Relaxed point defects in NaB13C2 (Imma)

Each is one defect in a periodic cell, named by the atoms that it adds and removes. Nearby atoms may have rearranged, and its site needn't be the most stable one. Unless it was free, the lattice is the bulk crystal's, which may come from another functional.

One B vacancy (B103C16Na8, charge -3), loosely relaxed in r2SCAN:
127
Lattice="-5.6602 0 -8.0704 -5.6602 0 8.0704 0 10.9167 0" pbc="T T T"
B -5.672 7.237 -7.921
B -5.672 9.139 -7.92
B -4.772 6.111 -6.767
B -4.772 10.265 -6.767
B -5.676 0.96 -6.624
B -5.676 4.501 -6.624
B -7.554 6.139 -5.314
B -3.759 6.116 -5.315
Na -5.663 8.187 -5.337
B -7.555 10.236 -5.314
B -3.759 10.26 -5.315
C -5.66 1.522 -5.107
C -5.66 3.938 -5.105
B -7.033 0.904 -4.461
B -4.29 0.913 -4.456
B -4.291 4.546 -4.454
B -7.033 4.553 -4.459
B -8.508 1.814 -3.908
B -2.809 1.84 -3.907
B -8.511 3.643 -3.907
B -2.808 3.621 -3.905
B -7.038 6.194 -3.628
B -4.274 6.183 -3.627
B -7.037 10.18 -3.629
B -4.274 10.194 -3.627
C -5.653 6.768 -2.983
C -5.652 9.609 -2.983
Na -5.652 2.729 -2.928
B -5.65 8.189 -2.886
B -7.579 0.741 -2.75
B -3.737 0.758 -2.743
B -7.581 4.718 -2.749
B -3.738 4.702 -2.742
B -2.831 6.244 -2.627
B -8.482 6.262 -2.621
B -8.48 10.112 -2.621
B -2.83 10.134 -2.628
B -5.662 6.27 -1.419
B -5.661 10.107 -1.42
B -6.57 0.73 -1.286
B -4.748 0.732 -1.28
B -0.92 0.752 -1.281
Na -8.505 2.729 -1.29
B -6.571 4.729 -1.286
B -4.749 4.729 -1.28
B -0.92 4.706 -1.28
B -8.502 8.188 -1.16
B -2.815 8.188 -1.174
C -8.501 6.771 -1.055
C -2.823 6.771 -1.066
C -8.501 9.604 -1.054
C -2.823 9.605 -1.068
Na -2.806 2.73 -1.047
B -9.897 6.216 -0.401
B -7.097 6.241 -0.413
B -1.443 6.193 -0.393
B -4.233 6.254 -0.417
B -7.096 10.134 -0.414
B -4.232 10.122 -0.417
B -9.898 10.16 -0.401
B -1.443 10.183 -0.392
B -5.662 1.802 -0.119
B -5.663 3.658 -0.119
B -5.673 7.281 0.104
B -5.672 9.095 0.103
B -9.898 0.821 0.412
B -7.085 0.783 0.417
B -4.215 0.753 0.432
B -1.483 0.884 0.434
B -9.898 4.638 0.414
B -1.483 4.575 0.435
B -7.085 4.677 0.417
B -4.216 4.707 0.432
C -8.481 1.323 1.05
C -2.888 1.356 1.091
C -8.481 4.136 1.052
C -2.89 4.104 1.09
B -8.476 2.73 1.171
B -0.913 6.102 1.3
B -6.577 6.191 1.286
B -4.75 6.214 1.281
Na -8.537 8.188 1.308
Na -2.777 8.187 1.29
B -6.576 10.184 1.285
B -4.749 10.162 1.281
B -0.913 10.275 1.3
B -5.652 0.782 1.44
B -5.653 4.678 1.44
B -3.463 2.73 1.519
B -5.043 2.728 2.514
B -2.836 0.811 2.602
B -8.479 0.853 2.627
B -8.479 4.607 2.628
B -2.837 4.646 2.602
B -7.583 6.152 2.752
B -3.721 6.204 2.755
Na -5.665 8.188 2.75
B -7.583 10.224 2.751
B -3.72 10.171 2.755
C -5.611 1.345 2.942
C -5.614 4.111 2.939
B -4.277 0.751 3.604
B -7.006 0.856 3.602
B -7.006 4.604 3.602
B -4.279 4.707 3.603
B -8.509 7.242 3.909
B -2.791 7.264 3.922
B -8.509 9.135 3.909
B -2.791 9.11 3.923
B -7.054 6.207 4.44
B -4.255 6.254 4.45
B -4.254 10.122 4.45
B -7.054 10.17 4.44
Na -5.709 2.729 5.078
C -5.668 6.774 5.108
C -5.668 9.602 5.104
B -5.677 8.188 5.215
B -3.746 0.721 5.317
B -7.572 0.751 5.317
B -7.572 4.71 5.318
B -3.748 4.738 5.317
B -5.672 6.25 6.668
B -5.672 10.124 6.668
B -4.756 0.738 6.777
B -4.756 4.72 6.779
B -5.665 1.841 7.928
B -5.665 3.617 7.93

One B vacancy (B103C16Na8, charge -2, atomic moments summing to 0.7 μB), loosely relaxed in r2SCAN:
127
Lattice="-5.6602 0 -8.0704 -5.6602 0 8.0704 0 10.9167 0" pbc="T T T"
B -5.678 7.233 -7.915
B -5.678 9.143 -7.916
B -6.572 6.086 -6.768
B -4.772 6.104 -6.766
B -6.571 10.29 -6.768
B -4.772 10.272 -6.767
B -5.67 0.973 -6.621
B -5.67 4.486 -6.621
B -7.547 6.109 -5.317
B -3.761 6.112 -5.316
Na -5.658 8.188 -5.336
B -7.548 10.267 -5.318
B -3.76 10.264 -5.317
C -5.655 1.557 -5.108
C -5.655 3.901 -5.106
B -7.021 0.927 -4.451
B -4.287 0.922 -4.46
B -7.021 4.532 -4.45
B -4.289 4.538 -4.458
B -8.509 1.825 -3.886
B -2.805 1.84 -3.909
B -8.509 3.633 -3.885
B -2.807 3.62 -3.907
B -7.034 6.184 -3.628
B -4.276 6.18 -3.63
B -7.033 10.192 -3.629
B -4.276 10.197 -3.632
C -5.654 6.766 -2.984
C -5.653 9.611 -2.984
Na -5.649 2.729 -2.924
B -5.651 8.189 -2.888
B -3.737 0.761 -2.75
B -7.577 0.748 -2.745
B -7.578 4.712 -2.744
B -3.738 4.699 -2.749
B -2.832 6.245 -2.63
B -8.48 6.258 -2.623
B -8.479 10.117 -2.623
B -2.832 10.132 -2.632
B -5.658 6.264 -1.422
B -5.657 10.112 -1.423
B -6.57 0.734 -1.288
B -4.75 0.742 -1.293
B -0.92 0.753 -1.288
Na -8.509 2.729 -1.281
B -6.571 4.725 -1.287
B -4.75 4.718 -1.292
B -0.921 4.706 -1.287
B -8.5 8.186 -1.158
B -2.82 8.188 -1.17
Na -2.812 2.73 -1.109
C -8.498 6.769 -1.053
C -2.825 6.768 -1.066
C -8.497 9.605 -1.056
C -2.824 9.608 -1.068
B -9.898 6.214 -0.399
B -7.092 6.239 -0.414
B -4.223 6.234 -0.423
B -1.445 6.19 -0.395
B -7.091 10.137 -0.414
B -4.222 10.141 -0.424
B -9.897 10.161 -0.4
B -1.445 10.186 -0.396
B -5.676 1.813 -0.126
B -5.677 3.647 -0.125
B -5.652 7.272 0.107
B -5.652 9.105 0.108
B -9.896 0.824 0.412
B -7.089 0.785 0.417
B -4.232 0.802 0.408
B -1.468 0.885 0.429
B -9.897 4.634 0.414
B -1.469 4.573 0.43
B -7.089 4.675 0.418
B -4.234 4.659 0.409
C -8.482 1.323 1.048
C -2.874 1.391 1.082
C -8.482 4.136 1.05
C -2.874 4.069 1.083
B -8.476 2.73 1.173
B -6.57 6.185 1.286
B -4.734 6.182 1.278
Na -8.537 8.188 1.315
Na -2.77 8.188 1.295
B -6.569 10.192 1.285
B -4.733 10.194 1.277
B -5.659 0.797 1.44
B -5.66 4.663 1.441
B -3.568 2.73 1.61
B -8.478 0.854 2.625
B -2.825 0.863 2.636
B -5.093 2.73 2.552
B -8.479 4.606 2.626
B -2.826 4.595 2.636
B -3.713 6.169 2.745
Na -5.658 8.188 2.741
B -7.581 10.224 2.749
B -3.712 10.205 2.744
B -7.582 6.152 2.75
C -5.626 1.344 2.952
C -5.628 4.115 2.951
B -7.012 0.849 3.605
B -4.285 0.765 3.613
B -7.014 4.611 3.606
B -4.285 4.693 3.613
B -8.512 7.242 3.906
B -2.787 7.251 3.905
B -8.512 9.134 3.906
B -2.785 9.124 3.904
B -7.056 6.211 4.439
B -4.253 6.245 4.447
B -4.252 10.13 4.446
B -7.056 10.165 4.438
Na -5.714 2.73 5.094
C -5.664 6.772 5.103
C -5.664 9.603 5.098
B -5.673 8.188 5.208
B -7.573 0.746 5.315
B -3.75 0.723 5.321
B -7.574 4.713 5.316
B -3.75 4.735 5.322
B -5.671 6.251 6.666
B -5.67 10.124 6.665
B -4.757 0.739 6.776
B -4.758 4.719 6.778
B -5.662 1.846 7.924
B -5.662 3.613 7.925

One C vacancy (B104C15Na8, charge +2), loosely relaxed in r2SCAN:
127
Lattice="-5.6602 0 -8.0704 -5.6602 0 8.0704 0 10.9167 0" pbc="T T T"
B -5.66 7.282 -7.933
B -5.661 9.154 -7.896
B -5.661 4.59 -6.693
B -6.563 10.275 -6.728
B -4.758 10.275 -6.729
B -5.661 0.949 -6.613
B -5.663 2.362 -5.492
B -7.55 6.135 -5.336
B -3.771 6.135 -5.334
Na -5.659 8.142 -5.322
B -7.576 10.211 -5.302
B -3.743 10.209 -5.3
C -5.661 3.816 -5.15
B -7.051 4.579 -4.474
B -4.271 4.578 -4.473
B -7.217 0.749 -4.386
B -4.1 0.747 -4.383
B -8.525 1.854 -3.905
B -2.795 1.853 -3.905
B -8.516 3.639 -3.921
B -2.804 3.639 -3.921
B -7.035 6.195 -3.647
B -4.287 6.194 -3.646
B -7.046 10.118 -3.596
B -4.276 10.118 -3.595
C -5.661 6.756 -2.999
C -5.661 9.593 -2.953
B -5.661 8.165 -2.87
Na -5.661 2.772 -2.793
B -7.572 4.71 -2.764
B -3.75 4.711 -2.762
B -9.4 0.748 -2.721
B -7.569 0.743 -2.703
B -3.752 0.741 -2.7
B -1.92 0.749 -2.721
B -8.479 6.259 -2.637
B -2.843 6.258 -2.637
B -8.493 10.102 -2.59
B -2.827 10.103 -2.589
B -5.66 6.272 -1.43
B -5.66 10.102 -1.397
B -6.563 0.73 -1.26
B -4.757 0.73 -1.261
B -10.401 0.767 -1.252
B -0.92 0.767 -1.252
Na -8.47 2.788 -1.265
Na -2.849 2.788 -1.266
B -6.57 4.732 -1.297
B -4.751 4.733 -1.299
B -8.494 8.197 -1.162
B -2.825 8.196 -1.162
C -8.483 6.781 -1.084
C -2.837 6.781 -1.084
C -8.505 9.616 -1.025
C -2.816 9.615 -1.025
B -7.092 6.248 -0.428
B -4.229 6.247 -0.429
B -9.887 6.255 -0.426
B -1.434 6.255 -0.425
B -7.095 10.134 -0.393
B -4.226 10.134 -0.394
B -9.887 10.174 -0.372
B -1.434 10.174 -0.371
B -5.661 1.826 -0.106
B -5.661 3.649 -0.124
B -5.66 7.274 0.11
B -5.66 9.098 0.13
B -9.863 0.844 0.447
B -7.086 0.788 0.428
B -4.235 0.789 0.427
B -1.458 0.843 0.447
B -9.882 4.676 0.384
B -7.091 4.682 0.397
B -4.231 4.681 0.396
B -1.439 4.677 0.385
C -8.491 4.15 1.026
C -2.832 4.15 1.026
C -8.465 1.333 1.081
C -2.857 1.333 1.08
B -8.466 2.751 1.167
B -2.857 2.751 1.166
B -10.418 6.153 1.284
B -6.578 6.182 1.273
B -4.745 6.183 1.271
B -0.904 6.152 1.286
Na -8.502 8.175 1.29
Na -2.823 8.176 1.291
B -6.569 10.192 1.301
B -4.752 10.192 1.299
B -5.661 0.813 1.432
B -5.661 4.652 1.404
B -8.45 0.829 2.607
B -2.869 0.83 2.607
B -8.49 4.621 2.599
B -2.831 4.621 2.599
B -7.596 6.172 2.728
B -3.725 6.173 2.73
Na -5.66 8.147 2.749
B -7.569 10.187 2.768
B -3.749 10.187 2.769
B -5.659 2.737 2.857
C -5.66 1.321 2.988
C -5.66 4.146 2.957
B -7.039 0.791 3.64
B -4.281 0.791 3.64
B -7.053 4.676 3.604
B -4.268 4.676 3.605
B -8.516 7.246 3.901
B -2.806 7.247 3.901
B -8.498 9.093 3.929
B -2.822 9.094 3.929
B -7.065 6.24 4.427
B -4.257 6.239 4.428
B -7.059 10.14 4.471
B -4.26 10.141 4.471
C -5.661 6.79 5.058
B -5.66 8.197 5.214
C -5.661 9.626 5.151
Na -5.663 2.769 5.293
B -7.576 4.738 5.304
B -3.746 4.739 5.306
B -5.661 6.298 6.641
B -5.661 10.149 6.694
B -6.573 4.756 6.758
B -4.748 4.757 6.756
B -5.661 1.9 7.931
B -5.661 3.672 7.897

One C vacancy (B104C15Na8, charge -2), loosely relaxed in r2SCAN:
127
Lattice="-5.6602 0 -8.0704 -5.6602 0 8.0704 0 10.9167 0" pbc="T T T"
B -5.66 7.258 -7.913
B -5.66 9.14 -7.917
B -6.555 6.124 -6.757
B -4.767 6.124 -6.758
B -6.555 10.29 -6.771
B -4.767 10.29 -6.773
B -5.66 0.999 -6.669
B -5.661 4.496 -6.598
B -7.546 6.131 -5.307
B -3.774 6.132 -5.306
Na -5.658 8.229 -5.331
B -7.546 10.288 -5.317
B -3.774 10.288 -5.316
B -5.66 1.801 -5.15
C -5.66 3.825 -5.105
B -7.005 4.54 -4.459
B -4.316 4.541 -4.459
B -7.049 0.971 -4.443
B -4.272 0.971 -4.442
B -8.537 1.835 -3.898
B -2.783 1.835 -3.898
B -8.518 3.64 -3.899
B -2.803 3.64 -3.899
B -7.036 6.197 -3.625
B -4.285 6.197 -3.624
B -7.042 10.224 -3.637
B -4.279 10.224 -3.636
C -5.661 6.784 -2.967
C -5.661 9.63 -2.993
Na -5.664 2.733 -2.894
B -5.661 8.21 -2.886
B -7.604 0.759 -2.749
B -3.718 0.758 -2.747
B -7.578 4.716 -2.749
B -3.745 4.717 -2.748
B -8.478 6.267 -2.619
B -2.844 6.266 -2.619
B -8.486 10.126 -2.629
B -2.835 10.126 -2.629
B -5.66 6.27 -1.413
B -5.66 10.122 -1.428
B -6.576 0.746 -1.291
B -4.744 0.746 -1.293
Na -8.494 2.729 -1.283
Na -2.822 2.729 -1.283
B -10.41 4.742 -1.283
B -6.571 4.728 -1.28
B -4.748 4.728 -1.282
B -0.91 4.742 -1.281
B -8.488 8.192 -1.163
B -2.832 8.192 -1.163
C -8.49 6.775 -1.05
C -2.83 6.775 -1.051
C -8.49 9.608 -1.066
C -2.83 9.608 -1.066
B -9.889 6.23 -0.39
B -7.093 6.241 -0.408
B -4.228 6.241 -0.408
B -1.431 6.23 -0.389
B -7.092 10.145 -0.421
B -4.228 10.145 -0.422
B -9.889 10.157 -0.409
B -1.431 10.157 -0.408
B -5.661 1.82 -0.121
B -5.661 3.647 -0.114
B -5.661 7.274 0.12
B -5.66 9.113 0.112
B -9.893 0.821 0.387
B -7.093 0.794 0.408
B -4.228 0.794 0.407
B -1.428 0.821 0.388
B -9.898 4.647 0.423
B -1.424 4.647 0.424
B -7.096 4.674 0.421
B -4.225 4.674 0.421
C -8.479 1.328 1.04
C -2.843 1.327 1.041
C -8.484 4.142 1.066
C -2.838 4.141 1.066
B -8.508 2.731 1.176
B -2.815 2.73 1.176
B -6.578 6.184 1.294
B -4.745 6.185 1.293
Na -8.56 8.2 1.304
Na -2.765 8.2 1.304
B -6.577 10.202 1.282
B -4.746 10.202 1.28
B -5.661 0.817 1.411
B -5.661 4.652 1.424
B -8.486 0.856 2.624
B -2.835 0.855 2.624
B -8.5 4.626 2.633
B -2.822 4.625 2.634
Na -5.658 8.197 2.748
B -7.593 10.217 2.742
B -3.727 10.216 2.744
B -7.6 6.178 2.753
B -3.719 6.179 2.755
B -5.66 2.74 2.867
C -5.66 1.327 2.962
C -5.66 4.152 2.985
B -7.048 0.791 3.615
B -4.273 0.791 3.616
B -7.058 4.685 3.629
B -4.263 4.686 3.63
B -8.524 7.265 3.913
B -2.798 7.266 3.912
B -8.526 9.141 3.904
B -2.796 9.141 3.904
B -7.06 10.141 4.437
B -4.261 10.141 4.439
B -7.065 6.25 4.452
B -4.256 6.25 4.453
C -5.661 6.779 5.106
C -5.661 9.6 5.088
B -5.661 8.192 5.207
B -7.558 0.726 5.317
B -3.764 0.725 5.319
Na -5.663 2.734 5.322
B -7.577 4.745 5.327
B -3.746 4.746 5.329
B -5.66 6.276 6.671
B -5.66 10.106 6.657
B -6.568 0.726 6.764
B -4.752 0.725 6.762
B -5.661 1.831 7.89
B -5.661 3.634 7.923

One C vacancy (B104C15Na8, charge -4), loosely relaxed in r2SCAN:
127
Lattice="-5.6602 0 -8.0704 -5.6602 0 8.0704 0 10.9167 0" pbc="T T T"
B -5.668 7.271 -7.912
B -5.665 9.127 -7.915
B -6.568 6.149 -6.765
B -4.777 6.136 -6.755
B -6.564 10.263 -6.778
B -4.773 10.278 -6.768
B -5.67 0.976 -6.675
B -5.673 4.517 -6.603
B -3.777 6.128 -5.299
B -7.542 6.153 -5.301
B -7.537 10.264 -5.31
B -3.775 10.294 -5.306
B -5.662 1.765 -5.154
C -5.667 3.849 -5.113
Na -5.723 8.215 -5.069
B -4.315 4.534 -4.461
B -6.999 4.57 -4.455
B -7.039 0.939 -4.437
B -4.263 0.98 -4.443
B -8.523 1.823 -3.897
B -2.772 1.846 -3.914
B -8.507 3.649 -3.898
B -2.794 3.632 -3.914
B -4.3 6.161 -3.605
B -6.991 6.268 -3.604
B -6.989 10.147 -3.614
B -4.29 10.26 -3.615
C -5.603 9.606 -2.952
Na -5.664 2.728 -2.916
C -5.614 6.802 -2.931
B -7.589 0.738 -2.754
B -3.71 0.797 -2.753
B -7.567 4.735 -2.754
B -3.742 4.681 -2.754
B -2.856 6.236 -2.599
B -8.465 6.281 -2.622
B -8.469 10.11 -2.632
B -2.842 10.162 -2.609
B -5.044 8.205 -2.53
B -3.449 8.197 -1.526
B -5.653 6.235 -1.432
B -5.647 10.156 -1.447
B -0.917 0.71 -1.304
B -6.572 0.759 -1.288
B -4.744 0.784 -1.286
Na -8.481 2.728 -1.289
Na -2.808 2.731 -1.268
B -6.572 4.714 -1.277
B -4.753 4.69 -1.276
B -0.923 4.76 -1.279
B -8.469 8.191 -1.156
C -2.886 6.807 -1.09
C -8.486 9.606 -1.059
C -2.876 9.583 -1.106
C -8.49 6.776 -1.045
B -9.898 6.24 -0.39
B -7.085 6.234 -0.41
B -4.216 6.204 -0.428
B -1.487 6.299 -0.414
B -9.894 10.147 -0.407
B -1.48 10.091 -0.432
B -7.081 10.151 -0.423
B -4.211 10.182 -0.442
B -5.669 1.832 -0.108
B -5.672 3.636 -0.099
B -5.661 7.257 0.121
B -5.657 9.13 0.112
B -9.9 0.81 0.388
B -7.094 0.799 0.408
B -4.229 0.811 0.409
B -1.436 0.789 0.381
B -9.908 4.658 0.423
B -7.1 4.67 0.423
B -4.231 4.658 0.423
B -1.435 4.679 0.416
C -8.486 1.329 1.035
C -2.835 1.327 1.05
C -8.495 4.142 1.062
C -2.834 4.141 1.074
Na -2.74 8.205 1.05
B -8.52 2.731 1.172
B -2.797 2.731 1.188
B -6.579 6.177 1.294
B -4.744 6.177 1.284
Na -8.606 8.201 1.33
B -6.573 10.211 1.282
B -4.741 10.21 1.272
B -5.658 0.823 1.412
B -5.662 4.646 1.426
B -2.821 0.84 2.63
B -8.485 0.861 2.622
B -8.503 4.622 2.632
B -2.812 4.638 2.639
B -3.715 6.187 2.75
Na -5.629 8.205 2.736
B -7.592 10.225 2.741
B -3.717 10.205 2.739
B -7.603 6.171 2.752
B -5.648 2.739 2.871
C -5.648 1.327 2.966
C -5.654 4.152 2.99
B -7.043 0.796 3.613
B -4.262 0.782 3.616
B -7.058 4.683 3.628
B -4.256 4.693 3.63
B -8.524 7.25 3.913
B -2.796 7.277 3.909
B -2.791 9.126 3.901
B -8.522 9.161 3.904
B -7.067 10.148 4.44
B -4.254 10.133 4.438
B -7.077 6.247 4.454
B -4.253 6.258 4.452
C -5.665 6.781 5.1
C -5.661 9.6 5.082
B -5.681 8.193 5.203
B -7.556 0.741 5.313
B -3.753 0.713 5.319
Na -5.666 2.734 5.327
B -7.58 4.733 5.324
B -3.739 4.756 5.33
B -5.678 6.291 6.674
B -5.673 10.092 6.66
B -4.757 0.713 6.761
B -4.76 4.754 6.787
B -5.669 1.821 7.892
B -5.672 3.645 7.922

One C vacancy (B104C15Na8, charge +1, atomic moments summing to 0.7 μB), loosely relaxed in r2SCAN:
127
Lattice="-5.6602 0 -8.0704 -5.6602 0 8.0704 0 10.9167 0" pbc="T T T"
B -5.661 7.269 -7.928
B -5.661 9.146 -7.915
B -6.558 6.13 -6.779
B -4.765 6.131 -6.781
B -6.552 10.276 -6.751
B -4.768 10.275 -6.754
B -5.658 0.964 -6.678
B -5.661 4.537 -6.664
B -5.67 2.172 -5.311
B -7.542 6.126 -5.331
B -3.778 6.127 -5.33
Na -5.659 8.168 -5.326
B -7.536 10.247 -5.301
B -3.781 10.243 -5.301
C -5.664 3.758 -5.172
B -7.031 4.558 -4.468
B -4.292 4.557 -4.469
B -7.073 0.83 -4.389
B -4.241 0.821 -4.389
B -8.505 1.853 -3.894
B -2.816 1.852 -3.897
B -8.51 3.637 -3.91
B -2.812 3.636 -3.912
B -7.032 6.19 -3.644
B -4.29 6.189 -3.644
B -7.031 10.154 -3.597
B -4.289 10.15 -3.596
C -5.661 6.76 -2.996
B -5.662 8.171 -2.869
C -5.661 9.597 -2.939
Na -5.663 2.775 -2.788
B -7.573 4.712 -2.76
B -3.751 4.711 -2.759
B -9.393 0.738 -2.731
B -7.57 0.748 -2.71
B -3.753 0.746 -2.708
B -1.929 0.739 -2.732
B -8.477 6.26 -2.635
B -2.845 6.258 -2.636
B -8.482 10.11 -2.599
B -2.838 10.11 -2.599
B -5.661 6.277 -1.426
B -5.66 10.11 -1.39
B -6.563 0.736 -1.256
B -4.756 0.735 -1.258
B -10.404 0.752 -1.283
B -0.915 0.753 -1.282
Na -8.485 2.769 -1.272
Na -2.833 2.769 -1.271
B -6.569 4.735 -1.292
B -4.751 4.735 -1.294
B -8.49 8.196 -1.161
B -2.829 8.196 -1.161
C -8.486 6.78 -1.08
C -2.835 6.779 -1.08
C -8.496 9.614 -1.032
C -2.824 9.614 -1.032
B -9.888 6.245 -0.418
B -1.433 6.245 -0.417
B -7.093 6.25 -0.425
B -4.228 6.25 -0.426
B -7.094 10.141 -0.389
B -4.226 10.141 -0.39
B -9.887 10.166 -0.388
B -1.434 10.167 -0.387
B -5.66 1.83 -0.101
B -5.661 3.653 -0.119
B -5.66 7.28 0.115
B -5.66 9.108 0.138
B -9.873 0.84 0.414
B -7.091 0.796 0.434
B -4.229 0.796 0.433
B -1.446 0.841 0.416
B -9.889 4.662 0.388
B -7.092 4.684 0.401
B -4.229 4.684 0.4
B -1.434 4.662 0.389
C -8.488 4.15 1.03
C -2.835 4.15 1.031
C -8.48 1.336 1.074
C -2.841 1.336 1.074
B -2.842 2.75 1.167
B -8.48 2.75 1.167
B -6.579 6.186 1.277
B -4.744 6.186 1.276
Na -8.527 8.178 1.294
Na -2.798 8.179 1.295
B -6.576 10.205 1.308
B -4.745 10.205 1.306
B -5.66 0.823 1.437
B -5.661 4.657 1.408
B -8.5 0.849 2.615
B -2.819 0.851 2.617
B -8.498 4.616 2.603
B -2.825 4.617 2.604
B -7.602 6.17 2.733
B -3.719 6.171 2.735
Na -5.658 8.173 2.744
B -7.602 10.204 2.763
B -3.715 10.205 2.765
B -5.66 2.739 2.862
C -5.66 1.326 2.995
C -5.66 4.15 2.959
B -7.061 0.799 3.637
B -4.259 0.799 3.638
B -7.058 4.674 3.608
B -4.264 4.675 3.61
B -8.524 7.248 3.901
B -2.797 7.249 3.901
B -8.523 9.111 3.919
B -2.796 9.113 3.919
B -7.067 6.24 4.429
B -4.255 6.241 4.43
B -7.071 10.143 4.458
B -4.248 10.144 4.459
C -5.662 6.786 5.066
C -5.661 9.621 5.116
B -5.661 8.196 5.201
Na -5.661 2.763 5.304
B -7.579 4.738 5.308
B -3.745 4.74 5.31
B -5.661 6.291 6.646
B -5.66 10.135 6.672
B -6.571 4.751 6.761
B -4.749 4.752 6.759
B -5.659 1.876 7.897
B -5.661 3.655 7.893

One C vacancy (B104C15Na8, charge -1, atomic moments summing to 0.7 μB), loosely relaxed in r2SCAN:
127
Lattice="-5.6602 0 -8.0704 -5.6602 0 8.0704 0 10.9167 0" pbc="T T T"
B -5.661 7.261 -7.917
B -5.661 9.148 -7.919
B -6.555 6.12 -6.763
B -4.768 6.12 -6.765
B -6.548 10.299 -6.768
B -4.774 10.298 -6.77
B -5.659 1.027 -6.693
B -5.661 4.498 -6.619
B -7.542 6.122 -5.315
B -3.778 6.122 -5.313
Na -5.659 8.192 -5.332
B -7.529 10.277 -5.311
B -3.79 10.275 -5.31
B -5.661 1.952 -5.24
C -5.66 3.784 -5.132
B -7.012 4.534 -4.463
B -4.309 4.534 -4.463
B -7.026 0.906 -4.399
B -4.293 0.904 -4.399
B -8.509 1.843 -3.895
B -2.812 1.842 -3.896
B -8.513 3.639 -3.9
B -2.809 3.639 -3.901
B -7.031 6.187 -3.631
B -4.29 6.187 -3.631
B -7.034 10.193 -3.616
B -4.287 10.192 -3.615
C -5.661 6.771 -2.976
C -5.661 9.613 -2.964
Na -5.661 2.757 -2.856
B -5.661 8.19 -2.876
B -7.576 4.713 -2.751
B -7.588 0.751 -2.728
B -3.734 0.75 -2.726
B -3.747 4.713 -2.749
B -8.475 6.264 -2.624
B -2.847 6.263 -2.624
B -8.484 10.12 -2.618
B -2.837 10.12 -2.618
B -5.661 6.272 -1.415
B -5.661 10.118 -1.408
B -6.57 0.742 -1.274
B -4.75 0.741 -1.275
Na -8.494 2.742 -1.278
Na -2.822 2.742 -1.278
B -10.409 4.747 -1.293
B -6.57 4.73 -1.282
B -4.749 4.73 -1.284
B -0.911 4.746 -1.291
B -8.489 8.194 -1.161
B -2.831 8.194 -1.161
C -8.488 6.777 -1.059
C -2.832 6.777 -1.059
C -8.493 9.611 -1.054
C -2.827 9.611 -1.053
B -9.889 6.234 -0.399
B -7.093 6.244 -0.411
B -4.228 6.244 -0.412
B -1.432 6.234 -0.398
B -7.094 10.144 -0.407
B -4.227 10.144 -0.408
B -9.89 10.164 -0.403
B -1.431 10.165 -0.402
B -5.661 1.824 -0.11
B -5.661 3.649 -0.114
B -5.66 7.276 0.122
B -5.66 9.111 0.125
B -9.893 0.836 0.385
B -7.095 0.795 0.421
B -4.227 0.795 0.42
B -1.427 0.837 0.387
B -9.897 4.65 0.41
B -7.095 4.678 0.416
B -4.227 4.678 0.415
B -1.425 4.65 0.411
C -8.485 1.333 1.05
C -2.837 1.333 1.051
C -8.485 4.146 1.054
C -2.838 4.146 1.054
B -8.499 2.74 1.17
B -2.824 2.74 1.17
B -6.579 6.184 1.291
B -4.744 6.185 1.289
Na -8.555 8.189 1.301
Na -2.769 8.189 1.301
B -6.58 10.205 1.294
B -4.742 10.204 1.292
B -5.661 0.819 1.423
B -5.661 4.653 1.42
B -8.511 0.859 2.62
B -2.809 0.86 2.621
B -8.498 4.62 2.625
B -2.823 4.62 2.625
B -7.602 6.175 2.747
B -3.717 6.175 2.749
Na -5.659 8.188 2.739
B -7.608 10.217 2.748
B -3.711 10.217 2.75
B -5.66 2.74 2.866
C -5.66 1.327 2.977
C -5.66 4.151 2.978
B -7.064 0.798 3.621
B -4.257 0.799 3.622
B -7.058 4.682 3.624
B -4.263 4.683 3.625
B -8.531 7.257 3.907
B -2.791 7.257 3.907
B -8.53 9.131 3.908
B -2.792 9.132 3.908
B -7.068 6.248 4.445
B -4.254 6.249 4.446
B -7.07 10.144 4.441
B -4.252 10.145 4.442
C -5.661 6.782 5.094
C -5.661 9.609 5.084
B -5.661 8.195 5.197
B -7.575 0.73 5.32
B -3.747 0.729 5.322
Na -5.662 2.749 5.315
B -7.577 4.744 5.322
B -3.745 4.745 5.324
B -5.661 6.283 6.663
B -5.661 10.118 6.654
B -6.571 0.736 6.759
B -4.749 0.735 6.757
B -5.661 1.847 7.869
B -5.661 3.641 7.907
